Computed properties of LiFeZrSnO6 (R3)

This crystal was derived from LiFeTi2O6 (R3; itself a constructed crystal) by replacing Ti by Sn, then replacing 50% of the Sn by Zr in an ordered pattern.

How was it computed?
We optimised the atoms and lattice with plane-wave HSE06 in our DFT code, keeping the symmetry. We then ran PBEsol+SOC (VASP) on the result. For comparison we relaxed it with r2SCAN (our DFT code).

Computing times, on virtual CPUs of a shared AMD EPYC server
Method | k-points | One run
HSE06 (our DFT code) | 6×6×6 | 78 s on 6 CPUs
r2SCAN (our DFT code) | 6×6×6 | 2 min on 1 CPU
PBEsol+SOC (VASP) | 6×6×6 | not given
mBJ (VASP) | 6×6×6 | not given
OFR2 (VASP) | 6×6×6 | not given
r2SCAN0 (VASP) | 3×3×3 | not given
G0W0@r2SCAN (VASP) | 4×4×4 | not given
evGW0@r2SCAN (VASP) | 4×4×4 | not given
G0W0+BSE (VASP) | 6×6×6 | not given
PBEsol+DMFT (w2dynamics) | 8×8×8 | not given
One run is the wall time to compute the 10-atom cell from scratch, at fixed geometry with those k-points, plus any analysis of its bands, orbitals and charges, which differs between methods. The time of a method with +BSE in its name includes its semilocal bands and screening, but not the run whose gap it borrows. DMFT's k-points and times are for primitive cells, which can have fewer atoms, and one run covers its bands and all the iterations of its loop.

Bulk LiFeZrSnO6 was computed with parallel spins. At its relaxed geometry under PBEsol, the lower of two antiparallel starts ends about 35 meV per magnetic atom lower, so the moment, gap and stability given are not the ground state's.

Where are the atoms?
Trigonal, R3 (No. 146, hexagonal axes), with a = 5.291 Å, c = 13.923 Å
Li 3a (0, 0, 0.0081)
O 9b (0.3454, 0.0328, 0.2159), 9b (0.0315, 0.6408, 0.0533)
Zr 3a (0, 0, 0.4971)
Sn 3a (0, 0, 0.7858)
Fe 3a (0, 0, 0.2858)

What does the calculation predict?
Property | Method and value
Band gap (eV) | HSE06 gives 3.59, r2SCAN gives 1.74, PBEsol+SOC gives 0.59
Formation energy (eV/atom) | HSE06 gives −2.240, r2SCAN gives −2.323
Spin moment per atom (μB) | HSE06 gives 0.50, r2SCAN gives 0.50, PBEsol+SOC gives 0.50
Volume per atom (Å³) | HSE06 gives 11.25, r2SCAN gives 11.29

The self-consistent evGW0@r2SCAN in the program VASP gives a band gap of 4.49 eV. r2SCAN0 typically makes a semiconductor's gap 0.7 eV too wide. The hybrid r2SCAN0 in the program VASP disagrees on the band gap, giving 4.99 eV. Dynamical mean-field theory (PBEsol+DMFT in w2dynamics; U = 7.2 eV and J = 0.82 eV on Fe d; a static U of 8 eV on O p) describes the paramagnet at 600 K. Such results depend on U and J, and a gap is typically 0.6 eV off. The paramagnet is an insulator, whose states are 41% Fe d just below the gap and 18% just above. It has a gap of about 3.8 eV and unscreened d moments of up to 4.7 μB. Excitons were added by the Bethe-Salpeter equation (G0W0+BSE, in VASP), on r2SCAN bands moved rigidly to the gap of G0W0@r2SCAN. In tests, such excitons' binding energies lay 10 to 90% above those of published calculations. The ions are held still. In a polar crystal their screening weakens the real binding, at times severalfold if it is well under 1 eV. In a magnet the binding energy is rough, and excitons that flip a spin are left out. The equation's k-mesh and limited bands can put its refractive index 5% off, or 10% near the absorption edge. Too narrow a borrowed gap puts the excitons too low by as much, and an index too high. In G0W0+BSE, the lowest direct exciton's binding energy is 0.97 eV, the lowest bright exciton's energy is 3.44 eV and the mean refractive index at 589 nm is 2.14. The binding energy counts from the smallest direct gap, and that exciton is dark or weak.

What is known of its stability?
At 0 K, HSE06 finds no imaginary vibration at the zone centre. Its HSE06 energy of mixing from LiFeSn2O6 and LiFeZr2O6 in the R3 structure is +21 meV/atom.